Relaxed structures: amorphous Sn54Mg26Ga20 oxide

A learned potential made each cell by melting and quenching, and DFT then relaxed it at 0 K.

A cell of the glass, with its volume free (Ga8Mg10O64Sn21), relaxed in r2SCAN+rVV10:
103
Lattice="10.7854 0 0 0 10.7854 0 0 0 10.7854" pbc="T T T"
O 3.75 8.937 0.007
O 0.092 0.184 0.135
O 2.761 1.132 0.135
Ga 10.57 6.786 0.125
O 9.305 8.184 0.154
Sn 1.973 4.712 0.454
Sn 4.252 2.522 0.622
O 8.022 3.419 0.638
O 1.022 8.164 0.851
Mg 6.492 7.584 1.08
Sn 1.17 1.558 1.245
Mg 7.003 10.759 1.152
O 3.15 6.02 1.315
O 5.232 4.19 1.398
Mg 9.803 3.861 1.538
O 7.514 5.997 1.497
Sn 10.303 9.406 1.527
O 5.46 1.319 1.626
O 0.31 5.542 1.599
Sn 2.934 8.007 1.618
O 2.514 3.228 1.802
Mg 7.014 4.007 2.226
O 4.874 7.401 2.344
O 8.846 10.438 2.366
O 10.695 2.38 2.505
Ga 4.616 5.484 2.577
O 0.948 10.572 2.572
O 9.821 7.706 2.858
O 7.208 8.295 2.935
O 3.51 9.468 2.888
Ga 0.424 6.559 3.243
O 6.233 10.434 3.21
O 8.854 4.61 3.277
Sn 8.091 6.553 3.298
O 2.075 7.272 3.442
O 3.193 1.406 3.528
O 6.244 2.951 3.649
Sn 5.216 1.281 3.749
Mg 9.969 1.151 3.848
Mg 2.599 3.238 3.825
O 6.235 5.587 3.802
Sn 5.248 8.776 3.881
Ga 7.949 9.816 4.043
O 3.783 4.814 4.208
Sn 2.304 10.467 4.156
O 8.32 0.636 4.747
O 10.739 5.881 4.917
Mg 2.935 6.513 5.048
O 4.336 10.406 5.112
O 0.713 0.465 5.186
Sn 5.803 4.169 5.25
O 10.084 2.684 5.316
Sn 9.282 4.45 5.278
O 6.774 8.898 5.349
O 8.149 6.422 5.399
O 4.447 7.723 5.469
O 5.081 2.237 5.71
O 2.099 2.956 5.675
O 9.77 8.815 5.654
O 2.026 9.186 5.773
O 7.61 3.628 5.957
Mg 8.174 1.719 6.3
Sn 0.639 1.913 6.614
Sn 9.693 7.056 6.631
Sn 6.468 7.369 6.593
O 5.625 5.579 6.837
O 2.296 5.903 6.785
Sn 3.828 9.353 6.806
Sn 0.241 9.722 6.91
Ga 2.505 4.128 7.022
O 9.758 0.855 7.153
O 9.814 5.105 7.234
Sn 5.05 1.798 7.705
O 4.167 3.647 7.671
O 0.379 7.772 7.747
O 3.858 0.277 7.926
O 6.993 1.525 7.852
O 8.035 7.463 7.921
O 5.426 8.594 7.879
O 1.12 3.329 8.031
O 1.101 0.35 8.194
Ga 2.044 7.018 8.303
O 2.643 8.805 8.335
O 9.487 9.607 8.609
O 9.309 2.645 8.979
Sn 10.442 4.3 9.016
Sn 4.943 5.046 8.992
O 3.727 6.596 9.015
O 6.736 4.207 9.098
Sn 9.845 0.655 9.234
Ga 8.163 8.649 9.45
Mg 2.7 10.445 9.528
Ga 4.907 8.059 9.63
Sn 7.365 2.403 9.75
O 1.122 5.902 9.689
O 5.338 1.973 9.777
O 3.49 3.989 10.126
O 9.387 5.577 10.093
O 5.977 6.544 10.112
O 8.127 0.662 10.393
Mg 7.536 5.286 10.517
O 6.672 9.049 10.533
O 0.468 3.382 10.783

A cell of the glass, with its volume free (Ga8Mg10O64Sn21), relaxed in r2SCAN+rVV10:
103
Lattice="10.7512 0 0 0 10.7512 0 0 0 10.7512" pbc="T T T"
O 7.281 1.889 0.023
Sn 0.282 7.278 0.045
O 4.407 5.198 0.068
O 1.773 3.58 0.177
Sn 4.873 9.123 0.493
O 0.977 9.321 0.502
O 9.136 7.615 0.714
O 4.767 2.606 0.838
Sn 2.528 5.334 0.812
O 10.076 1.903 0.879
O 6.747 8.917 1.151
Sn 10.312 10.689 1.333
Mg 1.561 2.166 1.61
Ga 5.09 4.367 1.614
O 3.617 8.032 1.626
Mg 8.203 2.372 1.746
Sn 8.018 6.129 1.686
O 1.041 6.326 1.689
O 4.11 10.591 1.712
O 8.889 4.382 2.08
O 1.225 0.388 2.348
O 6.094 5.785 2.463
Sn 5.05 1.434 2.575
O 3.455 4.802 2.554
Sn 2.546 9.619 2.584
O 6.959 0.757 2.657
O 3.212 2.074 2.892
O 6.123 3.264 2.878
Mg 7.396 9.418 3.007
O 9.331 10.046 2.951
O 0.94 3.394 3.107
O 8.165 7.428 3.227
O 1.007 8.583 3.203
Mg 4.772 7.185 3.302
O 8.881 2.182 3.648
O 5.547 8.928 3.589
Mg 1.372 6.734 3.713
Sn 9.915 3.842 3.892
Sn 2.624 3.423 4.216
Ga 10.624 9.621 4.221
O 10.559 5.69 4.339
Sn 6.199 4.566 4.422
O 3.163 7.087 4.412
O 3.102 10.047 4.515
O 5.303 1.162 4.647
Sn 7.404 1.415 4.707
O 8.154 4.848 4.764
Sn 8.931 6.71 4.891
O 0.507 0.341 5.133
O 4.346 4.09 5.146
O 5.613 6.323 5.121
O 7.328 10.215 5.134
Sn 5.053 9.901 5.199
O 10.386 8.115 5.328
O 2.049 4.936 5.506
Ga 3.716 5.924 5.711
O 2.636 2.187 5.802
O 6.539 3.058 5.818
Ga 2.39 0.373 5.888
O 10.528 3.189 5.876
O 7.98 7.648 6.337
O 8.455 1.6 6.513
Mg 4.536 2.247 6.465
O 4.171 0.165 6.795
Sn 10.39 1.135 6.784
O 5.762 8.823 6.78
Ga 7.675 9.468 6.813
Sn 0.616 4.77 6.86
Mg 6.184 6.898 6.86
O 9.658 5.849 7.097
O 9.51 9.888 7.114
O 1.262 6.781 7.274
Ga 7.563 3.234 7.357
Sn 10.194 7.944 7.354
O 1.395 0.21 7.51
O 4.146 6.386 7.558
O 6.782 5.253 7.94
O 6.619 1.869 8.269
Mg 4.886 9.695 8.279
O 1.077 3.576 8.374
Ga 2.681 7.202 8.385
O 4.074 2.699 8.591
O 7.301 10.034 8.645
O 8.814 3.584 8.691
O 10.144 1.36 8.807
O 8.613 7.57 8.766
O 3.114 8.954 8.9
Sn 8.543 5.55 8.98
O 0.32 8.525 9.047
Sn 8.289 0.958 9.319
Ga 2.397 2.709 9.325
Sn 1.545 10.143 9.352
Mg 5.533 5.97 9.471
O 5.697 8.016 9.665
Sn 5.411 1.889 9.876
Mg 10.504 3.342 9.971
O 10.252 5.487 10.039
O 2.096 6.586 10.032
O 4.974 10.706 9.95
O 2.009 1.105 10.219
Sn 7.757 8.646 10.196
O 7.258 5.745 10.598
O 8.979 10.243 10.618

A cell of the glass, with its volume free (Ga8Mg10O64Sn21), relaxed in r2SCAN+rVV10:
103
Lattice="10.8212 0 0 0 10.8212 0 0 0 10.8212" pbc="T T T"
Sn 3.44 2.651 0.062
O 8.684 6.842 0.063
O 3.283 9.107 0.076
O 2.16 0.787 0.159
O 6.238 8.617 0.343
Sn 7.574 2.301 0.538
O 9.639 1.892 0.672
O 1.45 6.026 0.74
O 0.396 8.692 0.723
O 5.564 2.629 0.905
O 6.449 5.802 1.035
O 7.17 0.474 1.14
O 3.971 6.951 1.053
Sn 2.159 7.872 1.263
O 8.616 9.158 1.532
Sn 7.402 7.577 1.682
O 0.433 0.258 1.948
O 3.227 2.278 2.033
Sn 2.455 0.273 2.238
O 8.217 3.252 2.234
Sn 4.702 5.419 2.181
O 4.439 0.04 2.427
O 0.732 3.388 2.401
Ga 1.29 5.104 2.352
Ga 9.938 2.576 2.495
Mg 10.216 9.56 2.583
Ga 7.485 10.392 2.709
Sn 5.188 1.961 2.822
O 2.519 9.017 2.893
O 2.999 4.806 2.997
O 8.152 6.536 3.214
O 0.832 6.625 3.23
O 5.667 3.983 3.286
O 6.651 8.821 3.279
Mg 4.664 9.038 3.343
O 5.122 6.942 3.444
O 6.63 0.955 3.735
Mg 2.366 2.975 3.697
Mg 7.706 4.481 3.742
O 8.956 10.64 3.827
O 2.087 0.951 4.107
O 10.594 8.627 4.282
O 9.917 2.134 4.385
O 9.571 4.751 4.372
Sn 9.966 6.686 4.422
Ga 6.615 7.116 4.612
Mg 1.689 8.574 4.697
O 4.26 2.349 4.759
Sn 8.152 1.312 5.063
O 7.364 3.103 5.223
O 1.455 3.784 5.18
O 4.441 9.906 5.154
Ga 10.473 3.576 5.444
O 6.812 5.463 5.392
Mg 9.182 9.396 5.374
Sn 5.547 3.899 5.643
O 8.44 7.574 5.628
Sn 3.314 0.736 5.691
O 4.07 5.073 5.965
Sn 2.185 5.41 6.039
O 2.652 7.387 6.003
O 0.29 6.252 6.073
O 7.521 10.406 6.087
O 5.959 7.835 6.327
O 2.055 9.896 6.273
Sn 5.696 9.763 6.75
O 10.086 10.25 6.864
O 4.968 0.791 7.039
O 8.591 1.731 7.038
O 1.974 1.566 7.11
O 10.291 3.76 7.324
Ga 0.862 0.049 7.48
Sn 7.536 7.345 7.513
O 6.054 3.391 7.611
Mg 8.11 3.527 7.641
Mg 10.222 5.846 7.747
Sn 2.616 8.386 7.688
O 1.98 4.598 7.876
Sn 8.581 0.031 8.038
O 8.228 5.497 8.112
Ga 1.023 2.904 8.176
O 9.399 7.804 8.172
Ga 5.678 1.816 8.44
O 4.342 9.252 8.378
O 7.148 9.333 8.369
O 0.087 1.278 8.843
O 1.51 9.644 8.82
O 3.216 6.944 9.038
O 6.13 6.752 9.068
O 0.523 6.507 9.218
O 7.177 1 9.339
O 4.214 1.473 9.504
Mg 3.206 10.579 9.639
Sn 2.154 5.333 9.772
O 7.808 3.623 9.885
O 9.467 10.079 9.883
O 1.629 3.316 9.998
Sn 7.379 5.519 10.046
Sn 10.16 7.98 9.994
Sn 4.724 7.845 10.139
Mg 7.428 10.026 10.533
Sn 0.104 0.581 10.748
O 3.841 4.595 10.782

A cell of the glass, with its volume free (Ga8Mg10O64Sn21), relaxed in r2SCAN+rVV10:
103
Lattice="10.8312 0 0 0 10.8312 0 0 0 10.8312" pbc="T T T"
Sn 3.427 0.272 0.189
Ga 8.474 5.493 0.24
O 5.903 7.299 0.236
O 9.948 1.575 0.265
O 7.283 2.85 0.264
O 1.641 4.356 0.322
Sn 10.743 10.575 0.356
O 8.899 7.272 0.539
Ga 0.123 3.209 0.643
Mg 7.269 8.82 0.596
O 0.435 8.528 0.659
O 3.002 9.265 0.764
Sn 7.997 1.071 0.872
O 8.797 10.074 0.93
O 9.632 4.405 1.083
O 6.137 0.093 1.243
Sn 5.949 3.78 1.331
Mg 2.902 5.33 1.478
O 7.239 5.304 1.629
Ga 5.963 6.727 2.028
O 3.299 0.924 2.059
O 4.767 5.285 2.286
O 0.458 10.724 2.252
O 0.36 2.726 2.531
Mg 9.241 7.084 2.641
O 7.394 7.884 2.577
Mg 0.982 8.774 2.626
O 8.494 1.862 2.655
O 5.228 2.639 2.795
O 2.093 6.694 2.811
Sn 5.093 0.627 2.94
Mg 9.287 3.833 2.92
Mg 2.169 2.149 3.26
O 2.706 4.069 3.256
O 4.998 7.807 3.374
Sn 10.219 1.118 3.468
O 10.123 5.505 3.541
O 10.211 8.347 3.715
O 2.422 9.301 3.779
Sn 4.652 4.301 4.116
Sn 1.158 5.284 4.088
Ga 6.541 8.565 4.065
O 6.281 10.372 4.078
O 6.673 4.346 4.152
Sn 3.272 7.582 4.394
O 3.873 0.805 4.625
O 1.081 1.152 4.657
O 9.213 10.791 4.713
O 9.428 3 4.807
O 4.029 5.883 5.187
O 1.589 6.854 5.369
Sn 2.209 10.471 5.391
Sn 9.674 8.982 5.504
Mg 7.465 0.106 5.566
O 6.585 1.804 5.567
O 1.359 3.93 5.597
O 7.483 8.383 5.642
Sn 7.589 3.516 5.714
O 4.205 3.32 5.81
O 3.525 8.924 6.051
Sn 4.745 1.483 6.333
O 0.712 9.4 6.324
O 7.591 5.362 6.426
Sn 10.603 3.1 6.482
O 10.014 7.345 6.698
Mg 3.364 4.82 6.766
O 2.962 0.635 7.116
O 8.569 10.073 7.072
Sn 1.145 7.497 7.225
O 5.753 10.45 7.175
O 8.722 2.83 7.318
O 0.229 1.443 7.534
O 10.626 4.901 7.501
Sn 8.906 5.892 7.717
Sn 7.099 8.81 7.745
Ga 4.072 9.253 7.799
O 2.242 5.912 7.922
O 5.453 2.182 8.089
O 5.302 7.799 8.13
O 4.777 4.932 8.21
Mg 9.482 0.405 8.296
Ga 1.831 1.462 8.423
O 2.358 8.634 8.472
O 2.597 3.185 8.58
O 8.355 7.555 8.713
Sn 6.013 0.57 9.227
Ga 4.43 3.322 9.214
Sn 1.198 4.772 9.201
O 0.388 6.953 9.332
O 4.251 10.36 9.316
O 7.948 1.141 9.437
Mg 8.63 3.049 9.358
O 8.136 4.963 9.361
O 10.285 9.778 9.386
O 10.668 3.38 9.561
Sn 4.954 6.336 9.593
O 6.888 9.606 9.59
Ga 9.789 8.067 9.959
O 1.65 0.699 10.149
Sn 2.031 8.07 10.363
O 4.682 1.795 10.472
O 3.169 6.496 10.578
O 4.837 4.463 10.67

A cell of the glass, with its volume free (Ga8Mg10O64Sn21), relaxed in r2SCAN+rVV10:
103
Lattice="10.7688 0 0 0 10.7688 0 0 0 10.7688" pbc="T T T"
O 10.201 2.481 0.006
Sn 1.902 10.495 0.095
O 4.33 7.153 0.153
O 4.864 2.103 0.341
O 6.067 4.606 0.54
O 7.731 1.624 0.59
O 1.067 8.543 0.576
O 9.143 9.475 0.65
O 6.018 10.002 0.669
O 0.921 5.04 0.83
Mg 4.289 9.028 0.874
Ga 10.117 6.022 1.019
O 7.169 7.384 1.122
O 0.312 0.324 1.333
Sn 7.716 3.541 1.272
Sn 5.53 6.271 1.514
O 2.357 2.979 1.578
O 3.074 10.403 1.653
O 8.916 5.041 2.087
Sn 10.675 9.123 2.128
Sn 4.304 2.448 2.209
Ga 2.23 4.784 2.162
O 3.995 5.185 2.319
O 9.993 7.312 2.362
O 9.119 2.548 2.712
Mg 6.209 10.049 2.678
O 4.618 8.632 2.835
O 6.291 3.153 2.859
Mg 8.137 6.975 3.037
Mg 0.101 1.24 3.166
O 4.747 0.749 3.266
O 6.308 6.14 3.374
O 1.257 5.27 3.633
Sn 3.198 9.954 3.641
O 9.999 10.252 3.601
O 1.505 8.657 3.671
O 7.315 8.713 3.72
O 7.295 0.526 3.775
Sn 10.023 4.259 3.75
Ga 7.595 2.298 4.028
O 3.717 3.202 4.019
O 1.951 0.711 4.077
Mg 5.138 4.702 4.129
O 0.439 2.774 4.367
Mg 5.616 7.793 4.401
O 9.379 5.998 4.634
O 8.39 3.718 4.806
Sn 8.409 10.007 4.818
Ga 5.187 0.932 5.105
Ga 2.359 5.578 5.151
O 4.123 6.253 5.187
O 4.645 9.834 5.23
Sn 2.219 2.35 5.282
Sn 0.552 8.238 5.436
O 9.344 8.375 5.599
O 6.631 1.801 5.879
O 6.106 4.582 5.969
Sn 8.085 5.329 6.017
O 9.38 0.468 6.143
O 6.781 7.098 6.084
O 3.811 1.473 6.229
O 1.284 6.62 6.204
O 2.295 4.118 6.272
O 1.362 9.608 6.581
O 7.107 9.842 6.676
Sn 5.155 6.148 7.027
O 1.508 1.662 7.218
Mg 5.066 9.848 7.201
Ga 6.453 3.125 7.263
O 8.321 3.753 7.284
Sn 8.077 8.198 7.344
Sn 0.158 0.153 7.436
Mg 7.929 0.684 7.573
O 8.817 6.318 7.657
O 4.662 8.061 7.686
O 4.819 3.26 8.048
Mg 1.75 5.125 7.987
O 9.748 9.027 8.07
Sn 3.368 1.946 8.265
O 3.645 5.785 8.293
O 4.848 0.492 8.602
O 9.632 1.284 8.575
O 6.274 5.399 8.582
O 7.174 2.152 8.771
O 0.299 4.088 8.849
Sn 9.284 3.252 8.926
O 1.473 7.076 8.942
Sn 3.395 7.583 9.163
O 7.253 7.86 9.182
O 2.849 3.785 9.42
Ga 7.854 6.049 9.362
O 0.421 10.283 9.483
O 7.744 10.478 9.52
Mg 4.805 4.427 9.614
Sn 0.006 8.221 9.581
O 2.189 1.425 9.902
O 3.298 9.413 9.901
Sn 6.165 0.925 10.131
O 9.546 6.817 10.247
O 8.442 4.472 10.271
Sn 1.303 3.24 10.497
Sn 9.428 0.572 10.615
Ga 7.435 8.874 10.743

A cell of the glass, with its volume free (Ga6Mg10O61Sn21), relaxed in r2SCAN+rVV10:
98
Lattice="10.7185 0 0 0 10.7185 0 0 0 10.7185" pbc="T T T"
O 9.126 0.825 0.299
Sn 4.801 2.52 0.318
O 1.818 6.989 0.402
O 0.893 4.344 0.498
Sn 7.772 4.731 0.5
O 5.591 0.691 0.593
O 4.92 8.702 0.585
Mg 0.177 10.431 0.67
Ga 9.65 7.444 0.801
Sn 2.696 5.302 0.949
O 7.861 7.978 0.886
O 6.619 3.117 1.124
Sn 5.988 7.21 1.334
Mg 3.022 8.547 1.344
Ga 2.635 1.153 1.715
Sn 8.101 1.818 1.713
O 9.067 3.709 1.672
O 4.065 6.587 1.938
O 10.184 8.988 1.866
O 3.634 2.726 2.038
O 0.89 0.82 2.125
O 7.425 0.057 2.307
O 7.153 5.733 2.264
O 3.455 10.309 2.293
Sn 5.445 10.298 2.338
Sn 0.051 4.532 2.366
O 10.132 6.465 2.463
Mg 8.156 9.089 2.498
O 2.023 5.058 2.884
O 6.135 8.465 2.963
O 2.127 7.983 3.149
O 0.156 3.041 3.592
Sn 0.22 8.261 3.574
O 8.349 2.01 3.68
O 5.434 0.824 3.899
Mg 3.246 3.448 3.899
Sn 8.068 6.256 3.948
Sn 3.27 6.57 3.933
Ga 0.581 1.183 3.973
O 8.767 8.134 4.108
O 4.342 5.041 4.263
O 2.323 1.671 4.403
O 10.61 10.156 4.441
O 9.504 5.055 4.635
Ga 9.303 3.148 4.789
Mg 7.016 1.348 4.976
Sn 3.959 0.882 5.237
O 6.726 6.064 5.3
O 4.332 2.867 5.541
O 0.163 7.735 5.518
O 3.533 9.728 5.502
O 10.499 1.909 5.718
Mg 5.523 4.535 5.718
O 7.794 10.344 5.76
O 7.632 3.143 5.86
O 3.111 7.007 5.943
Sn 9.485 9.267 5.924
O 1.381 4.627 6.004
Mg 10.396 6.003 6.335
O 5.55 1.032 6.619
Sn 1.114 2.81 6.943
Mg 6.937 6.865 7.022
O 5.762 8.454 7.076
Sn 3.739 8.663 7.142
O 8.679 7.75 7.178
Sn 2.505 5.634 7.419
Sn 6.622 10.319 7.386
O 2.634 1.567 7.46
Mg 4.431 2.548 7.527
O 4.223 4.645 7.502
O 9.44 4.905 7.593
Sn 7.973 3.503 7.802
O 6.672 5.066 7.846
O 9.736 10.087 7.793
O 1.896 9.331 7.897
O 7.761 1.426 8.151
O 10.281 2.665 8.241
O 0.722 6.475 8.239
O 1.668 4.077 8.568
O 3.331 7.158 8.592
O 4.358 10.195 8.585
Ga 8.913 8.668 8.771
Sn 9.501 1.019 9.042
Sn 2.465 0.231 9.105
Ga 5.262 4.834 9.099
O 7.318 9.569 9.126
O 5.5 2.918 9.159
Sn 10.526 4.615 9.325
Sn 1.504 7.974 9.385
O 0.603 0.652 9.681
O 8.561 3.573 9.755
O 10.251 8.451 9.995
Mg 5.619 9.931 10.068
O 3.99 4.423 10.522
O 6.251 5.849 10.453
O 9.38 5.877 10.522
O 3.068 1.485 10.565
O 2.063 9.517 10.617
